Relaxed structures: amorphous SiO2/HfO2 with an oxide layer of 50% Cs and 50% Na

Each slab has the added oxide between SiO2 below and HfO2 above. Learned potentials melted, quenched and relaxed it. DFT then relaxed only its middle, for up to 12 steps.

A slab (Cs4Hf24Na4O100Si24), relaxed in r2SCAN:
156
Lattice="10.5 0 0 0 10.5 0 0 0 29" pbc="T T F"
O 8.546 9.016 5.006
O 9.991 1.163 5.203
O 8.214 6.169 5.236
O 1.482 3.083 5.632
O 9.409 3.753 5.649
O 6.736 4.058 5.832
Si 7.879 7.685 5.77
Si 9.007 10.452 5.758
O 2.165 5.665 5.915
O 6.249 7.796 5.925
O 7.59 0.715 5.975
Si 10.462 2.546 5.992
Si 8.198 4.75 6.079
O 3.49 7.952 6.219
O 4.088 3.887 6.252
Si 2.477 4.132 6.4
O 5.176 10.099 6.441
Si 4.969 8.501 6.663
Si 2.273 7.023 6.813
Si 5.566 3.624 6.881
O 0.841 7.789 6.862
Si 6.334 0.602 6.993
O 9.816 9.944 7.083
O 5.664 2.043 7.193
O 8.616 7.689 7.208
O 10.492 2.224 7.575
Si 10.016 8.405 7.584
O 8.33 4.993 7.696
O 2.137 4.033 7.985
O 5.89 4.426 8.279
O 2.608 6.528 8.338
O 4.992 8.235 8.252
O 6.987 0.029 8.358
Si 10.148 1.552 9.04
Si 7.31 4.896 8.96
Si 2.071 5.2 9.102
O 10.185 8.149 9.177
O 9.113 0.366 9.423
Na 3.417 1.074 9.44
O 0.568 5.652 9.43
O 1.097 1.181 9.725
O 7.338 6.365 9.659
Si 4.829 8.867 9.767
Si 7.436 0.025 9.928
O 9.63 2.848 9.858
O 3.242 9.162 10.006
O 7.359 3.77 10.088
Si 0.175 7.013 10.224
O 5.588 10.256 10.2
O 2.747 4.71 10.499
O 7.754 8.967 10.569
O 5.416 7.689 10.71
Si 7.029 7.483 10.801
Si 8.381 2.784 10.886
O 7.51 1.365 11
O 1.299 7.733 11.134
O 9.565 6.351 11.216
Si 1.083 1.231 11.407
Si 2.463 8.867 11.468
O 2.216 2.413 11.704
O 1.721 10.292 11.806
Si 2.232 4.043 11.924
O 10.199 1.418 12.117
Na 9.515 9.753 12.11
O 8.746 3.764 12.152
O 0.736 4.581 12.28
Si 9.696 5.085 12.267
O 7.204 6.937 12.318
O 3.451 8.506 12.605
Cs 4.85 0.748 13.086
Na 4.64 6.764 13.107
O 3.188 4.395 13.158
O 9.257 5.782 13.653
Si 8.171 7.064 13.662
O 8.908 8.451 13.754
O 7.231 6.727 14.928
Cs 10.403 2.652 15.003
Hf 3.411 4.429 15.2
O 3.477 6.687 15.156
O 5.3 4.67 15.521
O 3.441 2.409 15.637
Cs 0.423 7.337 15.73
O 6.214 1.867 15.928
O 4.585 9.825 15.87
Cs 7.684 9.514 16.201
O 1.804 4.665 16.361
Hf 6.672 5.651 16.51
Hf 3.853 7.983 16.517
Hf 4.517 1.096 16.678
O 8.264 4.292 16.924
O 5.574 7.226 17.291
O 2.296 9.239 17.329
O 8.985 1.466 17.366
Hf 7.215 2.533 17.514
O 2.869 6.713 17.862
O 7.912 6.712 17.924
O 6.046 4.15 18.145
O 6.109 0.87 18.174
Hf 1.702 4.941 18.337
O 3.575 0.612 18.638
O 10.472 6.064 18.599
O 0.167 3.517 18.722
Si 2.229 10.15 18.659
O 0.862 0.491 18.836
Hf 8.854 4.994 18.818
O 3.204 3.7 18.867
Hf 9.854 1.802 19.045
O 4.834 8.8 19.212
Hf 6.564 7.465 19.295
O 8.162 2.842 19.471
Hf 3.439 7.388 19.652
Hf 4.852 4.046 19.79
Hf 5.393 0.266 19.879
O 5.064 6.165 19.869
Na 10.47 7.817 19.984
O 2.241 9.142 19.998
O 7.121 9.352 20.076
O 2.209 5.889 20.193
O 7.665 5.903 20.184
O 5.429 2.245 20.305
O 3.714 0.594 21.741
O 8.966 0.596 21.75
O 3.713 4.098 21.743
O 8.963 4.099 21.75
O 3.715 7.597 21.741
O 8.966 7.595 21.748
O 1.187 0.601 21.941
O 6.439 0.603 21.941
O 1.185 4.101 21.938
O 6.438 4.103 21.941
O 1.188 7.6 21.94
O 6.439 7.603 21.943
Hf 2.301 2.352 22.226
Hf 7.553 2.352 22.233
Hf 2.302 5.851 22.226
Hf 7.553 5.852 22.235
Hf 2.303 9.351 22.226
Hf 7.554 9.352 22.234
Hf 4.966 0.6 23.326
Hf 10.218 0.6 23.333
Hf 4.966 4.101 23.327
Hf 10.218 4.1 23.332
Hf 4.966 7.601 23.328
Hf 10.218 7.6 23.332
O 3.671 2.349 23.696
O 8.923 2.352 23.706
O 3.673 5.852 23.698
O 8.924 5.852 23.708
O 3.673 9.349 23.699
O 8.925 9.348 23.707
O 0.864 2.352 23.754
O 6.112 2.351 23.754
O 0.866 5.85 23.753
O 6.113 5.851 23.755
O 0.865 9.352 23.753
O 6.113 9.353 23.754

A slab (Cs4Hf24Na4O100Si24), relaxed in r2SCAN:
156
Lattice="10.5 0 0 0 10.5 0 0 0 29" pbc="T T F"
O 1.194 2.421 5.063
O 9.444 0.815 5.423
O 1.853 4.984 5.446
O 3.773 2.955 5.488
O 1.628 7.661 5.541
O 5.391 8.342 5.697
O 7.312 9.922 5.722
O 5.031 0.62 5.837
Si 2.246 3.444 5.781
O 3.962 6.274 5.767
O 1.341 10.381 5.842
Si 0.433 1.247 5.885
O 9.752 8.802 6.012
Si 2.404 6.354 6.136
O 6.418 5.698 6.268
Si 0.856 8.887 6.279
Si 5.823 9.786 6.311
Si 8.786 10.09 6.275
Si 4.861 2.137 6.396
O 6.269 3.005 6.407
Si 5.295 6.881 6.411
Si 6.443 4.4 7.26
O 0.125 1.775 7.388
O 2.088 3.343 7.38
O 2.34 6.485 7.765
O 4.353 1.982 7.947
O 1.108 8.76 7.877
O 5.719 9.681 7.939
O 8.699 10.322 7.89
O 5.27 7.155 8.013
O 5.158 4.375 8.256
O 7.704 4.504 8.291
Si 0.986 2.712 8.368
Si 1.553 7.498 8.778
Si 5.941 8.342 8.868
O 0.121 3.906 9.016
Si 4.561 3.072 9.137
O 7.54 8.309 9.132
O 0.325 6.618 9.33
Si 8.313 9.749 9.321
O 1.567 1.752 9.508
Na 4.141 6.002 9.644
O 3.315 3.761 9.896
O 7.312 0.326 9.975
Si 7.787 4.422 9.957
Si 0.142 5.16 10.026
O 2.467 7.984 10.015
O 5.491 2.302 10.232
O 9.662 9.512 10.164
O 5.201 8.286 10.282
O 7.977 2.866 10.364
O 9.098 5.2 10.538
O 6.421 5.06 10.597
Si 6.925 1.698 10.756
O 2.708 0.006 11.007
Si 1.755 1.323 11.048
O 1.392 4.965 11.047
Si 2.428 8.951 11.362
Si 2.704 4.051 11.492
O 0.316 0.899 11.667
Si 10.157 9.917 11.656
O 2.406 2.51 11.921
Si 5.248 8.245 11.938
O 4.063 4.851 11.955
O 0.914 8.893 11.984
Si 5.736 5.14 12.145
O 7.007 1.282 12.303
O 3.651 8.446 12.288
O 5.657 6.77 12.391
O 6.276 9.32 12.479
O 8.889 9.851 12.619
Si 7.377 10.378 13.1
O 6.501 4.351 13.225
Cs 9.771 6.592 13.3
Na 3.343 6.108 13.642
O 1.706 4.633 13.84
O 7.357 0.069 14.647
O 2.007 7.276 14.917
Na 6.672 5.698 15.072
Cs 4.743 1.795 15.191
O 8.107 7.858 15.43
O 4.57 6.112 15.509
Cs 0.379 9.802 15.549
O 4.941 9.044 15.565
Hf 1.446 5.156 15.767
O 9.926 5.655 15.836
Cs 8.871 2.62 16.169
Hf 3.504 7.702 16.163
Hf 6.755 9.216 16.248
O 3.137 3.892 16.331
Hf 8.847 6.826 17.123
O 1.736 1.091 17.319
O 6.408 4.399 17.314
O 2.252 6.306 17.284
O 6.698 0.327 17.421
O 0.776 3.955 17.441
Hf 4.484 5.113 17.389
O 2.387 8.909 17.372
O 7.085 7.848 17.738
O 10.227 7.975 17.801
O 4.484 7.061 18.022
Hf 2.49 2.885 18.065
O 4.031 1.465 18.48
O 8.884 5.451 18.584
Hf 2.671 10.397 18.627
Hf 1.371 7.54 18.758
O 3.797 4.148 18.881
O 8.916 2.985 19.049
Hf 7.244 4.197 19.14
O 4.431 9.482 19.123
Hf 5.735 0.644 19.218
Hf 10.484 4.177 19.334
Hf 5.765 7.83 19.367
Na 9.156 0.766 19.734
O 1.334 2.666 19.736
O 6.538 2.401 19.789
O 1.138 5.883 19.776
O 6.522 5.976 19.818
O 1.474 9.32 19.785
O 6.839 9.515 19.867
O 0.048 0.71 21.469
O 5.298 0.709 21.471
O 0.047 4.212 21.468
O 5.297 4.212 21.469
O 0.047 7.712 21.467
O 5.296 7.709 21.468
O 2.576 0.703 21.665
O 7.825 0.704 21.666
O 2.575 4.201 21.665
O 7.826 4.202 21.667
O 2.575 7.703 21.665
O 7.825 7.703 21.664
Hf 1.463 2.453 21.953
Hf 6.713 2.454 21.954
Hf 1.463 5.953 21.951
Hf 6.713 5.953 21.953
Hf 1.462 9.453 21.954
Hf 6.712 9.452 21.953
Hf 4.048 0.702 23.055
Hf 9.299 0.703 23.055
Hf 4.048 4.202 23.054
Hf 9.299 4.203 23.053
Hf 4.048 7.701 23.053
Hf 9.298 7.703 23.053
O 0.094 2.458 23.423
O 5.343 2.457 23.426
O 0.094 5.958 23.424
O 5.343 5.957 23.426
O 0.094 9.458 23.427
O 5.344 9.454 23.425
O 2.902 2.451 23.479
O 8.153 2.453 23.482
O 2.903 5.951 23.477
O 8.154 5.953 23.479
O 2.903 9.452 23.479
O 8.153 9.453 23.477

A slab (Cs4Hf24Na4O100Si24), relaxed in r2SCAN:
156
Lattice="10.5 0 0 0 10.5 0 0 0 29" pbc="T T F"
O 4.05 3.231 5.179
O 6.595 4.036 5.251
O 1.349 4.02 5.431
O 7.47 6.649 5.442
O 6.12 1.372 5.588
O 5.039 7.69 5.597
O 3.249 5.728 5.661
Si 5.555 2.891 5.763
O 9.084 4.483 5.85
O 6.96 9.418 5.798
Si 2.902 4.169 5.911
Si 7.578 5.099 6.016
Si 6.583 7.89 6.078
O 8.576 0.774 6.27
Si 0.034 3.964 6.416
Si 3.808 7.034 6.426
Si 7.029 0.372 6.524
O 2.605 8.134 6.535
O 0.008 2.388 6.803
O 0.534 10.145 6.767
Si 9.966 0.881 7.08
O 5.448 2.96 7.37
Si 1.488 8.949 7.421
O 2.979 3.756 7.502
O 0.316 5.029 7.607
O 6.995 5.216 7.551
O 6.71 7.757 7.702
O 4.504 6.445 7.8
O 0.514 7.755 7.977
O 6.599 0.377 8.149
Si 4.164 3.02 8.327
Si 6.077 6.374 8.269
O 2.411 9.719 8.507
O 9.461 0.794 8.61
Si 0.559 6.25 8.618
O 3.743 1.508 8.735
O 9.512 6.002 9.343
Si 2.667 0.53 9.467
O 4.782 3.957 9.519
O 1.811 6.072 9.62
Si 6.381 0.445 9.73
O 6.657 6.442 9.788
O 1.44 1.514 9.85
O 5.35 9.756 10.046
Si 9.276 10.456 10.034
Si 8.147 5.8 10.229
O 9.764 8.906 10.155
O 6.133 1.937 10.408
O 7.475 4.277 10.534
O 3.411 8.018 10.52
O 7.715 10.406 10.454
Si 5.96 3.576 10.598
O 3.155 0.01 10.909
Si 2.357 6.873 10.954
Si 4.22 9.294 11.142
O 9.909 0.824 11.225
Si 0.72 1.753 11.303
O 8.623 6.753 11.478
O 0.985 7.564 11.547
Si 9.847 7.928 11.538
O 0.263 3.27 11.57
O 3.316 6.007 11.939
O 5.214 3.972 11.997
Na 7.028 8.519 11.951
O 2.55 3.693 12.522
O 1.588 1.185 12.56
O 4.852 9.163 12.578
Si 3.837 4.646 12.697
O 9.449 8.767 12.803
Si 0.946 3.997 12.904
Na 1.074 9.502 13.075
O 0.476 5.434 13.221
Cs 5.832 1.467 13.735
Si 1.609 1.585 14.182
O 0.646 2.924 14.171
O 4.213 4.822 14.241
O 3.055 2.115 14.775
O 1.257 0.243 14.947
Cs 3.328 7.521 15.164
Cs 9.112 5.003 15.395
Cs 9.056 9.379 15.59
Hf 3.492 3.731 15.932
Na 3.388 0.346 16.154
O 2.19 5.193 16.35
O 5.231 3.096 16.646
O 10.389 7.348 17.639
O 5.033 0.19 17.705
O 2.713 3.041 17.707
O 4.992 7.562 17.652
O 7.672 7.629 17.714
O 7.545 0.286 17.779
O 7.693 3.51 17.79
O 0.091 3.725 17.817
Na 6.401 5.59 17.837
O 10.313 0.234 17.877
O 2.281 0.17 17.96
Hf 1.083 5.671 18.032
O 2.33 7.413 17.98
Hf 6.354 1.982 18.081
Hf 0.966 1.93 18.313
Hf 6.234 9.026 18.251
Hf 0.989 9.014 18.401
O 4.672 5.323 19.156
Hf 3.819 7.198 19.292
Hf 8.814 7.221 19.316
Hf 3.703 0.241 19.406
Hf 8.862 0.273 19.405
O 4.826 2.091 19.436
Hf 8.903 3.833 19.35
O 10.03 5.566 19.402
Hf 3.611 3.718 19.462
O 9.996 2.02 19.673
O 2.204 5.369 19.72
O 4.812 9.016 19.722
O 9.997 8.967 19.695
O 7.472 1.926 19.843
O 7.598 5.521 19.839
O 2.232 1.952 19.911
O 2.286 9.059 19.916
O 7.486 9.06 19.867
O 3.419 0.244 21.517
O 8.668 0.245 21.51
O 3.416 3.741 21.518
O 8.666 3.742 21.512
O 3.414 7.239 21.511
O 8.664 7.24 21.506
O 0.889 0.244 21.711
O 6.136 0.24 21.707
O 0.886 3.742 21.712
O 6.135 3.739 21.71
O 0.883 7.242 21.7
O 6.134 7.241 21.7
Hf 2.003 1.994 22.002
Hf 7.252 1.991 21.995
Hf 2 5.493 21.995
Hf 7.25 5.491 21.989
Hf 2 8.991 21.993
Hf 7.25 8.99 21.987
Hf 4.665 0.238 23.102
Hf 9.914 0.24 23.098
Hf 4.664 3.74 23.103
Hf 9.911 3.741 23.1
Hf 4.663 7.239 23.095
Hf 9.911 7.241 23.092
O 0.557 1.992 23.525
O 3.366 1.994 23.481
O 5.809 1.988 23.521
O 8.614 1.993 23.472
O 0.556 5.494 23.519
O 3.364 5.494 23.473
O 5.808 5.492 23.517
O 8.613 5.496 23.468
O 0.558 8.988 23.517
O 3.366 8.989 23.467
O 5.809 8.987 23.517
O 8.615 8.992 23.463

A slab (Cs4Hf24Na4O100Si24), relaxed in r2SCAN:
156
Lattice="10.5 0 0 0 10.5 0 0 0 29" pbc="T T F"
O 5.556 5.339 5.115
O 2.915 6.08 5.141
O 4.749 7.971 5.235
O 3.831 10.454 5.154
O 6.627 9.704 5.258
O 1.243 9.675 5.389
Si 4.431 6.442 5.62
O 7.293 3.114 5.667
O 9.223 9.119 5.657
Si 5.069 9.499 5.694
O 1.045 4.351 5.775
O 0.517 7.113 5.774
Si 2.395 0.167 5.952
O 1.891 1.73 6.007
Si 1.555 5.878 6.031
O 9.864 2.401 6.078
Si 6.113 4.17 6.113
Si 0.204 8.68 6.165
Si 7.862 9.688 6.335
Si 0.844 2.901 6.512
Si 8.362 2.306 6.644
O 4.822 3.277 6.585
O 8.015 0.734 6.823
O 4.457 6.346 7.234
O 5.171 9.845 7.293
O 2.683 10.059 7.439
O 6.718 4.893 7.452
O 7.599 8.615 7.55
O 1.917 5.953 7.612
O 0.293 8.938 7.772
O 8.348 3.036 8.115
O 0.941 3.118 8.125
Si 4.509 2.993 8.165
Si 3.371 5.82 8.297
Si 4.021 10.445 8.274
O 3.85 1.557 8.364
Si 7.117 3.914 8.695
O 3.652 4.265 8.714
O 5.887 2.911 9.008
Si 1.531 9.245 8.991
Si 7.548 8.372 9.125
O 6.442 7.226 9.481
O 3.45 9.557 9.493
O 3.659 6.72 9.593
O 1.022 0.06 9.742
Si 0.697 3.423 9.726
O 8.966 7.749 9.658
O 1.365 7.832 9.817
O 7.406 4.791 10.007
O 0.957 5.043 10.013
O 7.234 9.691 10.025
O 9.758 2.94 10.314
O 1.785 2.509 10.495
Si 6.702 6.107 10.63
Si 1.223 6.481 10.731
Si 1.458 0.987 11.086
Si 3.999 6.766 11.193
O 5.282 5.73 11.335
Si 9.099 7.589 11.274
Na 4.511 10.433 11.484
O 8.044 1.105 11.612
Si 7.714 10.03 11.585
O 7.77 6.726 11.703
O 10.439 6.803 11.703
Si 9.368 2.149 11.754
O 2.516 6.325 11.753
O 0.074 1.071 11.939
O 4.47 8.105 11.942
O 9.006 9.061 11.93
O 2.585 0.459 11.999
O 6.538 9.502 12.556
O 9.229 3.172 12.916
Si 5.261 8.693 13.344
Cs 7.332 4.823 13.872
O 4.459 9.86 14.002
Cs 0.792 4.864 14.221
O 5.548 7.406 14.286
Cs 1.521 9.843 14.412
Cs 5.098 2.498 15.453
O 9.087 4.351 15.909
Hf 4.845 6.591 16.11
O 3.597 5.08 16.201
Na 4.31 10.137 16.175
O 2.478 1.298 16.539
Na 0.317 2.381 16.513
O 3.492 8.063 16.47
O 6.612 5.811 16.636
Hf 8.172 4.734 17.508
O 6.525 0.022 17.853
O 6.9 2.983 17.872
Na 8.099 8.489 17.861
O 9.381 10.424 17.972
O 4.297 3.058 18.126
O 9.253 6.414 18.062
O 9.412 2.936 18.162
O 4.52 6.56 18.189
Hf 3.21 4.816 18.257
Hf 2.911 1.515 18.41
Hf 3.022 8.149 18.435
O 3.8 10.089 18.369
Hf 7.972 1.349 18.467
O 1.734 3.456 18.521
O 1.89 6.282 18.77
O 1.155 8.681 18.83
O 1.281 1.137 19.508
Hf -0.001 6.699 19.525
O 6.602 8.353 19.529
Hf 5.679 3.16 19.643
O 6.806 4.95 19.56
Hf 5.502 10.136 19.589
Hf 10.447 10.078 19.6
Hf 0.138 2.977 19.691
Hf 5.754 6.627 19.81
O 6.715 1.377 20.018
O 4.213 1.422 20.139
O 4.201 4.81 20.099
O 9.889 4.836 20.148
O 9.333 1.351 20.183
O 4.112 8.253 20.16
O 9.465 8.344 20.178
O 0.134 3.094 21.8
O 5.384 3.094 21.798
O 0.135 6.594 21.802
O 5.385 6.596 21.8
O 0.138 10.089 21.805
O 5.385 10.092 21.801
O 2.857 3.102 21.994
O 8.107 3.093 21.992
O 2.856 6.605 21.996
O 8.108 6.597 21.996
O 2.857 10.1 21.996
O 8.109 10.094 21.995
Hf 9.223 1.345 22.283
Hf 3.972 1.35 22.282
Hf 9.222 4.845 22.283
Hf 3.972 4.853 22.282
Hf 9.226 8.346 22.288
Hf 3.975 8.351 22.284
Hf 1.387 3.1 23.384
Hf 6.635 3.093 23.383
Hf 1.387 6.601 23.388
Hf 6.637 6.595 23.385
Hf 1.389 10.098 23.389
Hf 6.638 10.094 23.385
O 5.34 1.348 23.757
O 7.782 1.344 23.807
O 0.091 1.35 23.758
O 2.533 1.352 23.807
O 5.341 4.849 23.756
O 7.782 4.843 23.806
O 0.091 4.851 23.758
O 2.533 4.852 23.808
O 0.096 8.345 23.763
O 5.345 8.346 23.758
O 7.787 8.346 23.813
O 2.539 8.353 23.815

A slab (Cs4Hf24Na4O100Si24), relaxed in r2SCAN:
156
Lattice="10.5 0 0 0 10.5 0 0 0 29" pbc="T T F"
O 7.792 6.409 5.167
O 9.318 0.576 5.28
O 6.5 4.325 5.32
O 5.131 6.697 5.275
O 0.735 9.336 5.304
O 4.4 3.028 5.357
O 9.634 3.344 5.451
O 1.735 3.892 5.542
O 7.236 1.981 5.605
O 2.828 7.731 5.564
Si 6.416 5.857 5.741
O 10.344 5.91 5.658
Si 8.843 1.992 5.941
Si 5.953 2.95 5.922
O 9.013 8.357 5.92
Si 9.833 9.723 6.017
Si 0.259 4.372 6.061
Si 9.035 6.769 6.122
Si 2.049 9.017 6.162
Si 3.193 3.701 6.27
O 2.794 10.474 6.269
Si 3.943 6.858 6.377
O 3.531 5.275 6.751
O 3.059 2.506 7.392
O 6.294 5.914 7.371
O 9.304 1.963 7.51
O 5.747 2.725 7.511
Si 2.815 0.906 7.622
O 4.352 7.884 7.614
O 1.593 8.544 7.644
O 9.842 10.011 7.617
O 0.318 4.396 7.689
O 8.743 6.346 7.695
Si 10.226 0.905 8.344
O 1.346 0.961 8.313
O 3.918 0.04 8.507
Si 7.461 5.685 8.473
O 7.516 4.09 8.79
Si 4.271 8.943 8.868
Si 6.285 3.053 8.989
Si 0.547 5.02 9.143
O 1.171 6.494 9.102
Si 1.523 8.062 9.178
O 5.704 8.958 9.603
O 9.792 1.141 9.846
O 6.797 1.722 9.755
O 3.013 8.396 9.78
O 5.07 3.681 9.855
O 7.163 6.389 9.887
O 0.383 8.836 9.999
O 9.743 4.795 10.135
O 1.48 4.149 10.204
O 8.29 9.117 10.638
Na 2.503 2.219 10.798
Si 6.671 9.073 10.925
Si 9.816 8.95 11.231
Si 0.224 4.15 11.323
Si 9.743 1.288 11.447
Si 6.778 1.471 11.374
Si 4.942 3.833 11.513
Si 6.87 6.285 11.508
O 6.251 10.466 11.641
O 0.18 2.579 11.805
O 5.678 5.261 11.849
O 6.373 7.798 11.868
O 8.275 1.643 11.951
O 10.23 10.35 12.004
O 5.895 2.599 12.077
O 3.505 3.673 12.077
O 10.026 7.678 12.156
O 8.169 5.875 12.347
O 0.172 5.14 12.573
Si 9.581 6.355 13.041
Cs 2.981 5.88 13.918
O 9.639 6.573 14.564
Cs 6.163 2.787 15.307
O 7.609 0.445 15.788
Cs 9.973 2.287 15.984
O 7.633 8.062 16.192
O 3.858 5.274 16.422
O 7.684 5.075 16.518
Hf 8.9 6.637 16.654
Cs 3.782 10.433 16.725
Na 5.73 6.873 16.795
O 0.199 5.667 17.041
Na 2.098 6.767 17.006
Hf 7.579 9.833 17.299
O 9.404 8.509 18.039
O 5.796 8.7 18.046
O 1.664 1.006 18.11
O 5.615 3.21 18.085
O 1.791 8.682 18.187
O 9.079 0.565 18.316
Hf 3.973 4.597 18.253
O 6.112 0.593 18.351
O 2.034 3.643 18.374
O 9.182 3.409 18.478
Hf 7.252 4.519 18.461
O 5.684 5.67 18.695
Hf 0.363 10.129 18.706
Hf 0.309 4.689 18.809
O 8.505 6.106 18.779
O 2.997 6.157 19.088
Hf 5.644 9.618 19.724
Hf 2.141 2.095 19.832
O 3.994 0.898 19.892
Hf 5.627 2.104 19.858
O 0.378 6.375 19.894
Hf 9.144 7.622 19.894
Hf 2.108 7.686 19.885
Hf 8.986 1.911 19.974
O 0.338 0.952 20.244
O 3.916 3.492 20.28
O 7.31 3.547 20.305
O 7.42 8.688 20.344
O 7.257 0.966 20.447
O 0.439 3.453 20.442
O 3.889 8.66 20.376
O 0.303 8.852 20.379
Na 4.886 6.349 20.496
O 2.12 2.297 22.05
O 5.617 2.298 22.05
O 2.12 7.548 22.042
O 5.62 7.549 22.041
O 9.121 7.549 22.043
O 9.118 2.298 22.051
O 2.12 4.824 22.24
O 5.617 4.824 22.237
O 9.118 4.825 22.239
O 2.119 10.075 22.239
O 5.625 10.077 22.238
O 9.123 10.078 22.236
Hf 0.368 3.709 22.531
Hf 3.868 3.706 22.532
Hf 7.367 3.709 22.529
Hf 0.37 8.96 22.525
Hf 3.872 8.961 22.522
Hf 7.373 8.961 22.523
Hf 2.12 1.044 23.633
Hf 5.622 1.044 23.632
Hf 9.121 1.044 23.633
Hf 2.121 6.296 23.627
Hf 5.619 6.297 23.625
Hf 9.12 6.297 23.627
O 0.372 2.339 24.005
O 3.867 2.337 24.008
O 7.365 2.341 24.005
O 0.372 7.59 23.999
O 3.868 7.589 23.994
O 7.37 7.592 23.997
O 0.369 5.149 24.054
O 3.87 5.147 24.056
O 7.367 5.151 24.051
O 0.368 10.396 24.057
O 3.873 10.395 24.052
O 7.375 10.397 24.054

A slab (Cs4Hf24Na4O100Si24), relaxed in r2SCAN:
156
Lattice="10.5 0 0 0 10.5 0 0 0 29" pbc="T T F"
O 3.676 7.601 5.021
O 5.307 5.463 5.236
O 3.082 10.198 5.154
O 2.122 2.226 5.317
O 2.661 4.949 5.311
O 0.123 4.007 5.512
O 5.762 9.239 5.527
Si 3.829 6.07 5.617
O 0.396 0.261 5.745
Si 4.127 9.036 5.699
O 7.866 4.524 5.769
O 7.292 7.121 5.761
O 8.358 9.813 5.824
Si 1.979 0.696 5.893
O 8.884 2.026 5.87
Si 1.704 3.715 5.874
Si 6.698 5.622 6.116
Si 9.169 3.607 6.194
Si 7.172 8.71 6.193
Si 9.377 0.523 6.322
O 3.804 6.419 7.2
O 4.008 9.13 7.316
O 2.336 0.606 7.488
O 1.901 3.538 7.476
O 6.119 5.39 7.668
O 9.402 3.874 7.78
O 7.287 8.563 7.827
O 9.405 0.626 7.949
O 8.967 6.445 8.063
Si 3.455 10.267 8.312
Si 4.685 5.792 8.391
Si 9.754 5.168 8.684
O 0.86 5.498 8.737
Si 8.414 7.812 8.738
O 4.608 0.813 8.834
Si 2.052 4.326 8.866
O 3.632 4.761 9.085
O 9.592 8.842 9.096
O 5.016 6.956 9.433
Si 9.721 10.448 9.408
O 3.055 9.404 9.641
O 6.152 9.62 9.942
O 1.663 3.353 10.059
O 7.423 7.44 10.052
O 0.614 0.144 10.234
Si 5.406 0.539 10.206
O 9.292 4.901 10.212
Si 5.903 8.042 10.246
O 8.689 0.828 10.256
O 6.348 1.732 10.673
Si 3.577 9.421 11.197
O 4.364 0.313 11.422
Si 7.801 1.527 11.375
O 4.694 8.228 11.467
O 8.161 3.047 11.736
Si 1.711 3.281 11.712
Si 9.238 4.241 11.703
Si 1.121 0.293 11.79
Cs 0.84 6.886 11.777
O 9.176 8.758 11.836
O 1.906 1.677 12.004
O 0.143 3.605 12.136
O 2.211 9.533 12.082
O 2.694 4.29 12.367
Cs 5.439 4.657 12.47
O 7.872 0.581 12.673
O 8.81 5.39 12.732
O 10.474 0.235 12.929
Si 9.021 9.877 12.894
Si 8.31 5.626 14.32
O 7.559 7.089 14.267
O 8.798 9.428 14.451
O 7.322 4.482 14.763
Si 7.554 8.49 15.128
O 6.201 9.277 15.103
Cs 9.539 2.328 15.206
O 9.676 5.768 15.22
Cs 3.548 8.526 15.199
Na 10.3 8.082 15.483
O 8.22 8.135 16.581
Na 6.176 0.118 16.769
Na 6.577 5.374 16.814
O 1.199 7.099 16.834
Na 2.914 5.489 17.041
Hf 10.241 5.428 17.175
O 4.72 6.844 17.155
O 1.023 3.973 17.312
O 8.767 4.169 17.572
O 3.156 1.331 18.465
O 6.557 1.461 18.468
O 3.112 8.92 18.542
O 6.468 9.236 18.51
O 10.085 9.421 18.504
O 3.335 3.88 18.567
O 6.28 3.952 18.568
Hf 8.36 8.147 18.633
O 10.068 1.867 18.664
O 9.833 6.762 18.674
Hf 1.19 7.974 18.672
Hf 1.513 2.623 18.846
Hf 4.976 7.772 18.803
Hf 8.191 2.764 18.922
Hf 4.817 2.519 19.029
O 6.997 6.719 19.076
O 1.985 6.375 19.396
Hf 10.084 0.152 20.139
O 4.709 6.273 20.127
Hf 3.08 10.336 20.088
Hf 3.063 5.039 20.22
Hf 6.465 5.136 20.176
Hf 6.569 10.477 20.16
O 1.395 1.044 20.254
O 8.276 1.121 20.321
O 4.817 1.063 20.402
O 1.5 3.706 20.502
O 8.1 3.891 20.525
O 1.304 9.046 20.535
O 8.289 9.063 20.497
O 4.828 9.067 20.589
O 4.844 3.754 20.665
O 6.557 10.224 22.25
O 3.059 4.973 22.26
O 6.561 4.976 22.262
O 10.05 4.974 22.263
O 3.057 10.221 22.255
O 10.048 10.223 22.252
O 3.061 2.444 22.448
O 6.558 2.447 22.454
O 10.056 2.448 22.451
O 3.06 7.694 22.451
O 6.562 7.694 22.454
O 10.059 7.694 22.451
Hf 1.309 3.561 22.74
Hf 4.81 3.561 22.742
Hf 8.307 3.564 22.745
Hf 1.308 8.809 22.737
Hf 4.812 8.808 22.735
Hf 8.309 8.81 22.735
Hf 3.059 0.972 23.838
Hf 6.557 0.97 23.838
Hf 10.055 0.973 23.837
Hf 3.06 6.224 23.843
Hf 6.561 6.223 23.848
Hf 10.058 6.224 23.847
O 1.31 4.927 24.215
O 4.809 4.926 24.217
O 8.306 4.927 24.225
O 1.301 10.176 24.208
O 4.811 10.174 24.208
O 8.304 10.177 24.209
O 1.31 2.117 24.261
O 4.806 2.116 24.267
O 8.307 2.119 24.268
O 1.31 7.37 24.266
O 4.81 7.368 24.265
O 8.312 7.372 24.27
